Relaxed point defects in Cu2ZnGeTe2S2 (P1)

Each is one defect in a periodic cell, named by the atoms that it adds and removes. Nearby atoms may have rearranged, and its site needn't be the most stable one. Unless it was free, the lattice is the bulk crystal's, which may come from another functional.

One S vacancy (Cu12Ge6S11Te12Zn6, charge -2), loosely relaxed in r2SCAN:
47
Lattice="2.88 -8.4889 -5.6369 2.8847 8.4997 -5.6496 11.3284 0.0032 -0.1005" pbc="T T T"
Te 12.781 1.316 -10.003
S 9.958 -1.467 -9.892
Te 7.104 1.459 -9.855
S 15.773 -1.437 -9.84
Cu 11.091 2.826 -8.59
Cu 11.058 -2.901 -8.509
Zn 8.771 -0.038 -8.495
Zn 14.551 0.034 -8.535
Cu 5.459 -2.924 -8.366
Cu 5.551 2.952 -8.439
Te 12.752 -1.452 -7.21
Te 7.287 4.504 -7.243
S 9.996 1.437 -7.107
S 4.33 1.57 -7.056
Te 12.642 4.285 -7.105
S 4.295 -4.321 -7.007
S 9.982 -4.253 -7.023
Te 7.11 -1.465 -7.05
Cu 14.168 -3.126 -5.794
Cu 8.55 2.697 -5.823
Ge 5.78 -5.516 -5.658
Ge 11.387 -5.521 -5.694
Ge 5.65 0.241 -5.706
Ge 11.348 0.167 -5.709
Cu 14.135 2.616 -5.739
Ge 11.192 6.199 -5.653
Cu 8.527 -3.167 -5.627
Ge 5.731 5.83 -5.63
Cu 2.872 8.219 -5.594
S 7.106 1.511 -4.458
S 7.044 -4.236 -4.263
S 12.763 -4.24 -4.337
Te 4.187 -1.406 -4.307
S 12.788 1.373 -4.338
Te 9.844 -1.387 -4.201
Te 4.225 4.231 -4.198
Te 9.898 4.25 -4.237
Cu 7.972 -0.06 -2.983
Zn 11.519 2.747 -2.911
Zn 11.536 -2.88 -2.806
Cu 2.612 -0.028 -2.81
Zn 5.925 2.777 -2.842
Zn 6.226 -1.86 -2.647
Te 9.782 1.219 -1.558
Te 4.357 1.239 -1.401
S 1.448 -1.406 -1.334
Cu 6.91 -0.391 -0.793

One S vacancy (Cu12Ge6S11Te12Zn6, charge -1, atomic moments summing to 0.7 μB), relaxed in r2SCAN:
47
Lattice="2.88 -8.4889 -5.6369 2.8847 8.4997 -5.6496 11.3284 0.0032 -0.1005" pbc="T T T"
Te 12.773 1.335 -9.987
S 9.97 -1.453 -9.899
S 15.731 -1.436 -9.893
Te 7.106 1.456 -9.856
Cu 11.091 2.834 -8.564
Cu 11.064 -2.888 -8.512
Zn 8.776 -0.034 -8.492
Zn 14.536 0.032 -8.534
Cu 5.432 -2.898 -8.393
Cu 5.553 2.948 -8.443
Te 12.767 -1.465 -7.188
Te 7.294 4.486 -7.227
Te 7.093 -1.465 -7.07
S 9.996 1.437 -7.086
S 4.327 1.571 -7.058
Te 12.641 4.299 -7.099
S 4.336 -4.332 -7.015
S 9.974 -4.239 -7.031
Cu 14.191 -3.149 -5.798
Cu 8.54 2.686 -5.787
Ge 11.373 -5.506 -5.699
Ge 5.65 0.243 -5.715
Ge 11.353 0.17 -5.704
Cu 14.143 2.616 -5.744
Ge 11.184 6.166 -5.693
Ge 5.809 -5.528 -5.631
Cu 8.518 -3.157 -5.635
Ge 5.74 5.848 -5.635
Cu 2.866 8.228 -5.607
S 7.091 1.483 -4.423
S 12.768 -4.245 -4.341
Te 4.211 -1.414 -4.294
S 12.8 1.381 -4.338
S 7.06 -4.23 -4.25
Te 9.847 -1.391 -4.208
Te 4.218 4.261 -4.22
Te 9.901 4.279 -4.247
Cu 7.976 -0.082 -2.944
Zn 5.907 2.809 -2.855
Zn 11.547 2.76 -2.914
Zn 11.541 -2.872 -2.817
Cu 2.612 -0.041 -2.832
Zn 6.21 -1.943 -2.61
Te 9.783 1.247 -1.566
Te 4.375 1.224 -1.429
S 1.45 -1.4 -1.343
Cu 6.847 -0.412 -0.756

One Te vacancy (Cu12Ge6S12Te11Zn6, charge -2), loosely relaxed in r2SCAN:
47
Lattice="2.88 -8.4889 -5.6369 2.8847 8.4997 -5.6496 11.3284 0.0032 -0.1005" pbc="T T T"
Cu 11.474 -0.137 -11.195
S 15.623 -1.442 -10.021
S 10.02 -1.371 -9.907
Te 7.042 1.437 -9.946
Te 12.867 1.565 -9.777
Cu 10.865 2.739 -8.84
Zn 8.803 0.127 -8.558
Cu 5.454 -2.783 -8.488
Cu 11.165 -2.778 -8.522
Zn 14.456 -0.144 -8.506
Cu 5.489 2.839 -8.478
S 10.02 -4.24 -7.163
Te 7.215 -1.461 -7.156
S 9.935 1.597 -7.229
S 4.431 1.368 -7.086
Te 7.134 4.247 -7.14
S 4.346 -4.137 -7.023
Te 12.675 -1.349 -7.028
Ge 11.656 5.66 -6.065
Ge 11.392 -5.483 -5.773
Cu 8.605 -3.172 -5.785
Cu 14.214 -3.002 -5.767
Cu 14.103 8.21 -5.784
Ge 5.663 -5.441 -5.681
Ge 5.802 0.152 -5.68
Cu 8.599 2.628 -5.683
Ge 5.771 5.891 -5.658
Cu 3.205 2.217 -5.469
Ge 11.111 0.319 -5.438
S 12.87 -4.28 -4.402
S 7.064 -4.145 -4.374
S 7.176 1.403 -4.332
S 12.924 1.573 -4.254
Te 4.172 4.302 -4.332
Te 9.954 4.372 -4.342
Te 4.264 -1.352 -4.2
Te 9.668 -1.872 -3.871
Zn 11.911 -2.64 -3.144
Zn 11.609 2.97 -2.965
Zn 5.889 2.826 -2.935
Zn 5.993 -2.713 -2.786
Cu 2.575 0.021 -2.813
Cu 8.141 -0.025 -2.833
Te 9.908 1.377 -1.623
S 1.464 -1.363 -1.358
Te 4.275 1.398 -1.419
S 7.082 -1.346 -1.286

One Te vacancy (Cu12Ge6S12Te11Zn6, charge -1, atomic moments summing to 0.7 μB), loosely relaxed in r2SCAN:
47
Lattice="2.88 -8.4889 -5.6369 2.8847 8.4997 -5.6496 11.3284 0.0032 -0.1005" pbc="T T T"
S 15.654 -1.449 -10.048
S 10.002 -1.386 -9.922
Te 7.072 1.46 -9.898
Te 12.84 1.531 -9.793
Cu 10.878 2.676 -8.74
Cu 11.13 -2.824 -8.564
Zn 14.508 -0.109 -8.568
Cu 5.422 -2.795 -8.474
Zn 8.794 0.078 -8.524
Cu 5.463 2.842 -8.46
S 9.999 -4.214 -7.128
Te 7.162 -1.464 -7.139
Te 12.758 -1.44 -7.145
S 4.393 1.384 -7.071
S 9.928 1.535 -7.121
Te 7.126 4.241 -7.138
S 4.352 -4.17 -7
Ge 11.677 5.667 -6.08
Ge 11.362 -5.47 -5.75
Cu 14.138 8.257 -5.758
Ge 5.701 -5.448 -5.654
Cu 8.576 -3.135 -5.729
Ge 5.773 0.172 -5.667
Cu 8.566 2.65 -5.655
Ge 5.745 5.87 -5.66
Cu 2.89 -3.049 -5.639
Ge 11.318 0.255 -5.627
Cu 8.592 8.305 -5.596
Cu 3.157 2.24 -5.45
S 12.827 -4.274 -4.372
Te 9.979 4.371 -4.362
S 7.118 -4.18 -4.297
S 7.146 1.425 -4.319
S 12.859 1.528 -4.268
Te 4.154 4.294 -4.296
Te 4.248 -1.358 -4.199
Te 9.8 -1.546 -4.12
Zn 11.907 -2.571 -3.171
Zn 5.884 2.839 -2.907
Zn 11.567 2.953 -2.932
Zn 5.978 -2.725 -2.792
Cu 2.561 0.015 -2.812
Cu 8.146 -0.001 -2.842
Te 9.891 1.397 -1.582
Te 4.265 1.378 -1.429
S 1.447 -1.354 -1.344
S 7.115 -1.356 -1.333

One Zn vacancy (Cu12Ge6S12Te12Zn5, charge -2), relaxed in r2SCAN:
47
Lattice="2.88 -8.4889 -5.6369 2.8847 8.4997 -5.6496 11.3284 0.0032 -0.1005" pbc="T T T"
S 9.994 -1.413 -9.952
S 15.699 -1.392 -9.974
Te 7.129 1.486 -9.88
Te 12.783 1.486 -9.9
Zn 14.5 0.048 -8.552
Cu 11.051 2.867 -8.574
Cu 11.127 -2.814 -8.532
Zn 8.782 0.012 -8.51
Cu 5.447 -2.821 -8.446
Cu 5.497 2.907 -8.416
Te 7.2 4.405 -7.271
Te 12.82 -1.449 -7.155
Te 12.757 4.235 -7.179
S 10.015 -4.207 -7.082
Te 7.109 -1.425 -7.098
S 9.997 1.466 -7.095
S 4.355 -4.228 -7.013
S 4.342 1.495 -7.04
Cu 8.5 2.672 -5.787
Ge 11.368 5.957 -5.752
Ge 5.803 -5.474 -5.678
Ge 11.4 -5.456 -5.711
Cu 8.518 -3.136 -5.685
Ge 11.369 0.195 -5.729
Ge 5.745 5.812 -5.715
Cu 8.571 8.241 -5.696
Cu 2.979 -3.012 -5.571
Ge 5.628 0.168 -5.609
Cu 2.881 2.598 -5.641
Cu 2.889 8.267 -5.645
S 12.817 -4.235 -4.364
S 7.138 1.441 -4.367
S 12.806 1.38 -4.363
S 7.064 -4.248 -4.334
Te 9.879 -1.381 -4.262
Te 9.926 4.306 -4.304
Te 4.247 4.292 -4.207
Te 4.439 -1.523 -4.045
Zn 11.605 -2.827 -2.905
Cu 2.599 -0.131 -2.942
Cu 8.167 0.004 -2.865
Zn 5.96 2.814 -2.875
Zn 11.619 2.859 -2.929
Te 9.904 1.388 -1.559
Te 4.233 1.326 -1.546
S 1.448 -1.388 -1.363
S 7.117 -1.383 -1.406

One Ge vacancy (Cu12Ge5S12Te12Zn6, charge -4), loosely relaxed in r2SCAN:
47
Lattice="2.88 -8.4889 -5.6369 2.8847 8.4997 -5.6496 11.3284 0.0032 -0.1005" pbc="T T T"
S 15.701 -1.34 -10.066
Te 7.22 1.606 -9.995
S 10.011 -1.387 -9.93
Te 12.782 1.467 -9.888
Zn 14.512 0.026 -8.567
Zn 8.64 0.073 -8.59
Cu 5.349 -2.799 -8.519
Cu 11.108 -2.813 -8.517
Cu 5.464 2.724 -8.549
Cu 11.113 2.865 -8.457
Te 12.799 -1.435 -7.154
Te 7.092 4.225 -7.225
S 4.329 -4.199 -7.11
S 10.009 -4.222 -7.075
Te 7.125 -1.511 -7.119
S 9.986 1.441 -7.096
Te 12.866 4.204 -7.106
S 4.358 1.438 -6.994
Cu 8.504 2.589 -5.769
Cu 8.467 8.303 -5.767
Ge 11.385 -5.469 -5.717
Cu 2.93 -3.167 -5.708
Ge 5.731 0.13 -5.663
Ge 11.391 0.24 -5.714
Ge 5.754 5.851 -5.674
Ge 11.395 5.879 -5.725
Cu 8.54 -3.162 -5.621
Cu 2.959 2.58 -5.567
Cu 2.991 8.332 -5.603
S 12.805 -4.254 -4.361
Te 9.915 -1.385 -4.279
S 7.137 1.403 -4.344
S 12.82 1.413 -4.323
Te 9.845 4.281 -4.339
S 7.191 -4.25 -4.217
Te 4.253 -1.434 -4.211
Te 4.305 4.302 -4.146
Zn 6.095 -2.842 -2.906
Zn 11.625 -2.816 -2.893
Cu 8.223 0.002 -2.88
Zn 11.635 2.958 -2.917
Cu 2.691 0.04 -2.789
Zn 5.881 2.668 -2.75
Te 9.914 1.394 -1.562
S 1.484 -1.366 -1.389
S 7.111 -1.336 -1.388
Te 4.153 1.517 -1.333

One Ge vacancy (Cu12Ge5S12Te12Zn6, charge -3, atomic moments summing to 0.8 μB), loosely relaxed in r2SCAN:
47
Lattice="2.88 -8.4889 -5.6369 2.8847 8.4997 -5.6496 11.3284 0.0032 -0.1005" pbc="T T T"
S 15.704 -1.343 -10.07
Te 7.228 1.613 -10.004
S 9.999 -1.393 -9.94
Te 12.783 1.477 -9.884
Zn 14.505 0.015 -8.571
Zn 8.649 0.084 -8.596
Cu 5.349 -2.79 -8.518
Cu 11.105 -2.822 -8.53
Cu 5.464 2.73 -8.542
Cu 11.133 2.871 -8.432
Te 12.8 -1.455 -7.169
Te 7.099 4.216 -7.215
S 4.356 -4.197 -7.112
S 9.997 -4.218 -7.076
Te 7.133 -1.504 -7.134
S 9.995 1.439 -7.088
Te 12.861 4.222 -7.1
S 4.357 1.426 -7.002
Cu 8.51 2.579 -5.752
Ge 11.386 -5.463 -5.727
Cu 2.944 -3.168 -5.707
Ge 5.734 0.127 -5.668
Ge 11.389 0.214 -5.716
Ge 5.75 5.842 -5.682
Ge 11.38 5.886 -5.719
Cu 8.485 8.3 -5.736
Cu 8.532 -3.143 -5.633
Cu 2.958 2.579 -5.583
Cu 2.984 8.344 -5.601
S 12.804 -4.254 -4.362
Te 9.908 -1.384 -4.273
S 7.112 1.411 -4.332
S 12.818 1.406 -4.348
Te 9.855 4.275 -4.331
S 7.231 -4.236 -4.196
Te 4.264 -1.44 -4.196
Te 4.288 4.311 -4.158
Zn 6.098 -2.85 -2.881
Zn 11.623 -2.812 -2.896
Cu 8.222 0.015 -2.883
Zn 11.652 2.95 -2.921
Cu 2.673 0.03 -2.8
Zn 5.855 2.691 -2.754
Te 9.915 1.403 -1.57
S 1.477 -1.366 -1.379
S 7.109 -1.324 -1.391
Te 4.127 1.473 -1.34

One interstitial S atom (Cu12Ge6S13Te12Zn6, charge -2), loosely relaxed in r2SCAN:
49
Lattice="2.88 -8.4889 -5.6369 2.8847 8.4997 -5.6496 11.3284 0.0032 -0.1005" pbc="T T T"
S 15.771 -1.455 -9.989
Te 12.871 1.397 -9.954
Te 7.215 1.457 -9.82
S 10.254 -1.373 -9.69
Zn 14.611 0.036 -8.551
Cu 5.365 2.805 -8.604
Cu 11.222 2.807 -8.572
Cu 5.428 -2.935 -8.433
Cu 11.308 -2.86 -8.382
Zn 8.997 0.061 -8.393
S 7.987 3.84 -7.278
Te 5.956 5.214 -7.307
S 10.053 -4.292 -7.179
Te 7.098 -1.429 -7.215
Te 12.866 4.227 -7.246
Te 13.014 -1.471 -7.087
S 4.456 1.464 -7.042
S 10.204 1.473 -7.021
S 4.4 -4.278 -6.932
Cu 8.539 -3.142 -5.949
Ge 11.398 -5.557 -5.845
Ge 11.543 0.177 -5.717
Cu 3.009 2.636 -5.745
Ge 11.486 5.828 -5.71
Cu 8.622 8.14 -5.652
Ge 5.833 -5.533 -5.648
Ge 5.718 0.099 -5.571
Cu 8.704 2.526 -5.612
Cu 3.101 8.112 -5.58
Cu 3.025 -3.132 -5.54
Ge 5.242 6.576 -5.101
Te 9.774 -1.341 -4.556
S 12.718 -4.295 -4.496
S 12.893 1.542 -4.476
S 7.318 -4.291 -4.424
S 7.229 1.401 -4.319
Te 10.015 4.269 -4.205
Te 4.259 4.194 -4.126
Te 4.301 -1.555 -3.919
Zn 11.39 -2.797 -3.232
Cu 8.302 -0.031 -2.888
Cu 2.525 0.131 -2.943
Zn 5.951 2.726 -2.902
Zn 11.708 2.806 -2.887
Zn 6.222 -3.041 -2.755
S 1.08 -1.203 -1.893
Te 4.29 1.243 -1.466
Te 10.016 1.292 -1.526
S 7.23 -1.416 -1.407

One interstitial Te atom (Cu12Ge6S12Te13Zn6, charge -2), loosely relaxed in r2SCAN:
49
Lattice="2.88 -8.4889 -5.6369 2.8847 8.4997 -5.6496 11.3284 0.0032 -0.1005" pbc="T T T"
Te 12.865 1.39 -10.011
S 10.034 -1.454 -9.942
Te 7.156 1.439 -9.898
S 15.783 -1.373 -9.775
Cu 11.203 2.824 -8.69
Cu 11.023 -2.928 -8.501
Zn 8.909 0.088 -8.514
Cu 5.532 2.887 -8.516
Cu 5.564 -2.821 -8.366
Zn 14.597 0.107 -8.441
Te 11.208 5.62 -7.376
Te 12.686 -1.389 -7.28
Te 13.296 3.796 -7.27
Te 7.178 4.327 -7.213
S 4.348 -4.241 -7.106
Te 7.287 -1.43 -7.084
S 10.112 1.538 -7.143
S 10.003 -4.228 -6.971
S 4.51 1.513 -7.003
Cu 14.108 -3.123 -6.031
Cu 8.694 2.748 -5.868
Ge 5.715 -5.513 -5.786
Ge 11.456 -5.471 -5.698
Ge 5.854 0.229 -5.673
Ge 11.351 0.181 -5.666
Ge 5.733 5.843 -5.669
Cu 8.604 -3.076 -5.594
Cu 8.769 7.949 -5.623
Cu 2.891 8.168 -5.571
Cu 3.113 2.383 -5.422
Ge 10.759 6.576 -5.025
Te 4.031 -1.297 -4.587
S 12.927 -4.212 -4.451
S 7.179 1.698 -4.522
S 7.033 -4.275 -4.394
S 12.847 1.374 -4.292
Te 9.872 -1.377 -4.061
Te 9.922 4.189 -4.134
Te 4.293 4.275 -4.13
Zn 5.669 -2.687 -3.215
Cu 8.16 0.362 -3.04
Zn 11.739 -2.902 -2.894
Zn 11.614 2.742 -2.886
Cu 2.629 -0.049 -2.797
Zn 6.006 2.819 -2.81
S 6.519 -0.849 -2.104
Te 9.923 1.299 -1.487
S 1.479 -1.385 -1.351
Te 4.32 1.306 -1.43

One interstitial Te atom (Cu12Ge6S12Te13Zn6, charge -1, atomic moments summing to 0.7 μB), loosely relaxed in r2SCAN:
49
Lattice="2.88 -8.4889 -5.6369 2.8847 8.4997 -5.6496 11.3284 0.0032 -0.1005" pbc="T T T"
S 10.042 -1.454 -9.944
Te 7.153 1.429 -9.89
Te 12.851 1.419 -9.928
S 15.779 -1.372 -9.778
Cu 11.182 2.89 -8.615
Cu 11.009 -2.923 -8.481
Zn 8.909 0.081 -8.51
Cu 5.515 2.877 -8.534
Zn 14.616 0.088 -8.412
Cu 5.554 -2.81 -8.349
Te 11.225 5.614 -7.397
Te 12.694 -1.399 -7.28
Te 13.333 3.781 -7.288
Te 7.162 4.308 -7.226
S 4.367 -4.256 -7.103
Te 7.286 -1.432 -7.081
S 10.102 1.531 -7.116
S 9.985 -4.247 -6.982
S 4.516 1.511 -6.997
Cu 14.141 -3.122 -6.016
Cu 8.682 2.763 -5.853
Ge 5.717 -5.534 -5.769
Ge 11.454 -5.478 -5.726
Ge 5.855 0.224 -5.679
Ge 11.372 0.182 -5.674
Ge 5.745 5.846 -5.681
Cu 8.607 -3.08 -5.607
Cu 8.802 7.996 -5.613
Cu 2.879 8.179 -5.582
Cu 3.12 2.381 -5.412
Ge 10.792 6.576 -5.049
Te 4.033 -1.282 -4.569
S 12.917 -4.228 -4.48
S 7.166 1.683 -4.516
S 7.031 -4.27 -4.405
S 12.84 1.385 -4.293
Te 4.279 4.306 -4.151
Te 9.886 -1.369 -4.106
Te 9.908 4.232 -4.128
Zn 5.647 -2.709 -3.226
Cu 8.155 0.339 -3.052
Zn 11.748 -2.885 -2.936
Zn 11.611 2.756 -2.889
Cu 2.616 -0.039 -2.786
Zn 5.967 2.805 -2.823
S 6.54 -0.894 -2.102
Te 9.913 1.297 -1.51
S 1.467 -1.394 -1.354
Te 4.329 1.283 -1.411

One interstitial Ge atom (Cu12Ge7S12Te12Zn6, charge +2), loosely relaxed in r2SCAN:
49
Lattice="2.88 -8.4889 -5.6369 2.8847 8.4997 -5.6496 11.3284 0.0032 -0.1005" pbc="T T T"
S 10.007 -1.382 -9.954
S 15.764 -1.313 -9.93
Te 7.125 1.522 -9.851
Te 12.818 1.452 -9.928
Cu 11.202 2.823 -8.589
Cu 11.034 -2.781 -8.508
Zn 8.76 0.009 -8.55
Zn 14.489 0.056 -8.505
Cu 5.344 2.795 -8.516
Cu 5.424 -2.792 -8.42
Te 12.779 -1.443 -7.181
Te 6.947 4.283 -7.162
S 10.002 -4.189 -7.063
Te 7.124 -1.426 -7.104
Te 12.902 4.25 -7.12
S 4.339 -4.202 -7.011
S 10.024 1.388 -7.048
S 4.332 1.481 -6.99
Ge 9.823 4.035 -7.004
Cu 14.209 -3.084 -5.764
Ge 5.735 -5.461 -5.694
Ge 11.381 -5.431 -5.718
Cu 8.59 -3.029 -5.704
Ge 5.709 0.212 -5.673
Cu 8.399 2.543 -5.72
Ge 11.518 6.001 -5.661
Cu 8.542 8.263 -5.702
Ge 11.435 0.16 -5.642
Cu 2.934 2.591 -5.58
Ge 5.64 5.922 -5.597
Cu 2.904 8.322 -5.642
S 7.15 -4.212 -4.377
S 12.79 -4.222 -4.366
S 7.092 1.415 -4.278
S 12.814 1.431 -4.348
Te 9.892 -1.354 -4.228
Te 4.175 -1.326 -4.246
Te 9.963 4.379 -4.188
Te 4.216 4.312 -4.146
Zn 5.914 -2.671 -2.997
Zn 11.65 -2.762 -2.94
Cu 8.2 0.018 -2.859
Zn 11.641 2.794 -2.86
Cu 2.521 0.018 -2.796
Zn 5.931 2.871 -2.834
Te 4.243 1.371 -1.496
Te 9.886 1.398 -1.528
S 1.431 -1.339 -1.353
S 7.132 -1.324 -1.391

S in place of one Cu atom (Cu11Ge6S13Te12Zn6, charge +1), loosely relaxed in r2SCAN:
48
Lattice="2.88 -8.4889 -5.6369 2.8847 8.4997 -5.6496 11.3284 0.0032 -0.1005" pbc="T T T"
Cu 11.43 -0.098 -11.121
S 15.732 -1.397 -9.972
S 10.009 -1.443 -9.915
Te 7.218 1.48 -9.845
Te 12.745 1.684 -9.733
Cu 11.161 -2.833 -8.551
Zn 14.427 0.023 -8.6
S 10.158 4.082 -8.575
Cu 5.464 -2.831 -8.469
Zn 8.961 0.085 -8.47
Cu 5.46 2.794 -8.489
Te 7.172 -1.393 -7.253
S 10.084 -4.312 -7.2
Te 12.848 -1.53 -7.154
Te 12.809 4.069 -7.196
S 4.34 -4.268 -7.111
Te 7.072 4.199 -7.063
S 4.386 1.384 -7.032
S 10.144 1.359 -6.956
Cu 8.791 -2.96 -5.975
Ge 5.721 -5.572 -5.851
Ge 11.407 -5.523 -5.714
Cu 2.96 -3.165 -5.652
Ge 11.404 0.043 -5.665
Ge 5.753 0.112 -5.663
Cu 8.616 2.526 -5.706
Ge 11.452 5.873 -5.693
Cu 2.892 2.415 -5.63
Ge 5.687 5.831 -5.627
Cu 2.951 8.258 -5.613
S 7.04 -3.938 -4.902
S 12.831 -4.291 -4.383
S 12.803 1.292 -4.331
S 7.167 1.362 -4.343
Te 4.128 4.231 -4.258
Te 9.93 4.28 -4.307
Te 4.315 -1.498 -4.179
Te 9.879 -1.477 -4.2
Zn 11.592 2.793 -2.984
Zn 11.63 -2.922 -2.902
Cu 8.25 0.016 -2.862
Zn 5.918 2.749 -2.923
Cu 2.583 -0.153 -2.849
Zn 5.923 -2.567 -2.399
Te 4.288 1.241 -1.543
Te 9.962 1.351 -1.516
S 1.434 -1.441 -1.366
S 7.212 -1.148 -1.174

S in place of one Zn atom (Cu12Ge6S13Te12Zn5, charge +2), loosely relaxed in r2SCAN:
48
Lattice="2.88 -8.4889 -5.6369 2.8847 8.4997 -5.6496 11.3284 0.0032 -0.1005" pbc="T T T"
Cu 11.317 -0.068 -11.177
S 10.046 -1.422 -9.892
S 15.746 -1.388 -9.94
Te 7.134 1.42 -9.886
Te 12.803 1.513 -9.825
Cu 10.982 2.841 -8.59
Cu 5.456 -2.86 -8.461
Cu 11.172 -2.83 -8.474
Zn 8.807 0.006 -8.491
Zn 14.551 0.074 -8.525
Cu 5.46 2.804 -8.517
Te 12.686 4.245 -7.229
Te 7.191 4.293 -7.239
S 4.343 -4.305 -7.105
S 10.025 -4.213 -7.067
Te 7.121 -1.47 -7.125
Te 12.896 -1.442 -7.099
S 10.003 1.439 -7.084
S 4.374 1.528 -6.984
Ge 5.727 -5.572 -5.761
Cu 14.218 -3.247 -5.808
Cu 8.509 2.626 -5.772
Cu 14.16 2.645 -5.781
Ge 11.382 -5.487 -5.724
Cu 8.503 -3.155 -5.722
Ge 5.725 0.176 -5.674
Ge 11.344 0.178 -5.702
Ge 5.755 5.871 -5.683
Cu 2.914 8.213 -5.653
Ge 11.462 5.889 -5.613
S 7.051 -4.365 -4.467
S 12.771 -4.259 -4.361
S 12.797 1.405 -4.408
Te 4.106 -1.474 -4.318
Te 9.858 -1.424 -4.269
S 7.126 1.429 -4.348
Te 4.259 4.297 -4.268
Te 9.871 4.293 -4.288
Zn 11.575 2.794 -2.991
Zn 11.586 -2.821 -2.887
Cu 2.563 -0.054 -2.932
Cu 8.225 0.026 -2.894
Zn 5.953 2.868 -2.89
S 6.286 -2.405 -2.475
Te 4.256 1.317 -1.599
Te 9.92 1.348 -1.532
S 1.478 -1.388 -1.386
S 7.144 -1.068 -1.186

S in place of one Zn atom (Cu12Ge6S13Te12Zn5, charge +1, atomic moments summing to 0.7 μB), loosely relaxed in r2SCAN:
48
Lattice="2.88 -8.4889 -5.6369 2.8847 8.4997 -5.6496 11.3284 0.0032 -0.1005" pbc="T T T"
Cu 11.326 -0.062 -11.183
S 10.014 -1.411 -9.918
S 15.773 -1.384 -9.901
Te 7.137 1.437 -9.891
Te 12.818 1.529 -9.837
Cu 10.984 2.833 -8.59
Cu 11.118 -2.83 -8.515
Zn 8.79 0.012 -8.486
Zn 14.553 0.09 -8.522
Cu 5.469 2.853 -8.548
Cu 5.501 -2.875 -8.442
Te 12.806 -1.414 -7.199
Te 12.696 4.247 -7.215
Te 7.214 4.309 -7.204
S 4.339 -4.301 -7.108
S 10.011 -4.217 -7.087
Te 7.136 -1.466 -7.099
S 9.985 1.453 -7.084
S 4.395 1.556 -7.012
Cu 14.199 -3.153 -5.876
Ge 5.73 -5.559 -5.768
Cu 14.165 2.632 -5.79
Ge 11.383 -5.467 -5.733
Cu 8.526 -3.168 -5.697
Ge 5.704 0.175 -5.679
Ge 11.332 0.182 -5.721
Cu 8.496 2.605 -5.744
Ge 5.736 5.889 -5.69
Ge 11.493 5.893 -5.573
Cu 2.918 8.222 -5.635
S 7.042 -4.358 -4.455
S 12.787 -4.22 -4.403
Te 4.112 -1.434 -4.362
S 12.777 1.41 -4.424
Te 9.864 -1.426 -4.26
S 7.124 1.394 -4.33
Te 4.268 4.281 -4.27
Te 9.882 4.29 -4.281
Cu 2.538 -0.06 -2.954
Zn 11.569 2.789 -2.983
Zn 11.591 -2.833 -2.898
Cu 8.22 -0.005 -2.857
Zn 5.951 2.832 -2.889
S 6.392 -2.589 -2.338
Te 4.235 1.304 -1.601
Te 9.911 1.345 -1.526
S 1.462 -1.381 -1.399
S 7.167 -1.131 -1.128

Te in place of one Cu atom (Cu11Ge6S12Te13Zn6, charge +3), loosely relaxed in r2SCAN:
48
Lattice="2.88 -8.4889 -5.6369 2.8847 8.4997 -5.6496 11.3284 0.0032 -0.1005" pbc="T T T"
S 10.072 -1.433 -10.007
S 15.668 -1.318 -10.048
Te 7.256 1.531 -9.854
Te 12.807 1.502 -9.89
Cu 11.107 -2.837 -8.558
Zn 8.872 -0.1 -8.556
Cu 5.363 -2.763 -8.532
Cu 5.459 2.801 -8.522
Zn 14.517 -0.025 -8.436
Te 10.512 2.992 -8.437
S 10.01 -4.209 -7.153
Te 12.804 -1.526 -7.181
Te 7.079 -1.427 -7.22
Te 7.13 4.196 -7.19
S 4.294 -4.176 -7.103
S 4.397 1.459 -7.02
Te 12.918 4.119 -7.025
S 9.936 1.062 -6.759
Cu 8.713 -2.901 -5.872
Ge 5.715 -5.396 -5.826
Ge 11.402 -5.392 -5.743
Ge 5.768 0.201 -5.671
Cu 8.568 2.587 -5.738
Ge 5.761 5.839 -5.688
Ge 11.391 5.891 -5.702
Cu 8.641 8.3 -5.683
Cu 2.914 -3.1 -5.644
Cu 2.989 8.318 -5.628
Ge 11.525 0.004 -5.529
Cu 2.977 2.44 -5.549
S 7.06 -3.871 -4.658
S 12.842 -4.262 -4.357
S 7.167 1.428 -4.319
S 12.825 1.382 -4.283
Te 9.893 4.299 -4.31
Te 4.2 -1.318 -4.237
Te 4.182 4.323 -4.245
Te 9.921 -1.462 -4.132
Zn 11.671 -2.887 -2.87
Zn 5.874 -2.699 -2.855
Cu 8.231 0.044 -2.87
Zn 5.911 2.82 -2.919
Zn 11.554 2.84 -2.932
Cu 2.555 -0.023 -2.756
Te 4.28 1.375 -1.498
Te 9.91 1.384 -1.487
S 7.16 -1.353 -1.436
S 1.462 -1.4 -1.349

Te in place of one Cu atom (Cu11Ge6S12Te13Zn6, charge +1), loosely relaxed in r2SCAN:
48
Lattice="2.88 -8.4889 -5.6369 2.8847 8.4997 -5.6496 11.3284 0.0032 -0.1005" pbc="T T T"
S 15.756 -1.451 -10.084
S 10.049 -1.417 -9.963
Te 12.943 1.493 -9.855
Te 7.246 1.554 -9.835
Zn 14.591 -0.052 -8.619
Cu 5.417 -2.845 -8.498
Cu 11.116 -2.815 -8.534
Zn 8.917 0.002 -8.519
Cu 5.451 2.807 -8.485
Te 10.278 3.269 -8.416
Te 7.102 -1.39 -7.256
S 10.078 -4.278 -7.151
Te 12.837 -1.476 -7.21
Te 12.804 4.064 -7.206
S 4.276 -4.19 -7.099
Te 7.045 4.217 -7.077
S 4.393 1.395 -7.037
S 9.92 1.194 -6.736
Cu 8.76 -2.912 -5.956
Ge 5.723 -5.367 -5.807
Ge 11.459 -5.504 -5.746
Ge 11.413 5.833 -5.741
Cu 2.92 -3.058 -5.649
Ge 11.521 0.062 -5.594
Ge 5.74 0.155 -5.648
Cu 2.953 2.464 -5.64
Cu 8.477 2.603 -5.602
Ge 5.692 5.858 -5.627
Cu 2.969 8.32 -5.619
Cu 8.66 8.3 -5.612
S 6.98 -3.729 -4.787
S 12.859 -4.278 -4.392
S 7.123 1.36 -4.266
S 12.853 1.393 -4.311
Te 9.906 4.302 -4.289
Te 9.944 -1.459 -4.203
Te 4.191 -1.349 -4.182
Te 4.185 4.248 -4.232
Zn 11.585 2.838 -2.971
Zn 11.674 -2.896 -2.935
Cu 8.265 -0.013 -2.861
Zn 5.907 2.788 -2.871
Zn 5.869 -2.73 -2.719
Cu 2.558 -0.01 -2.732
Te 9.982 1.359 -1.55
S 1.427 -1.414 -1.35
S 7.168 -1.34 -1.383
Te 4.284 1.358 -1.424
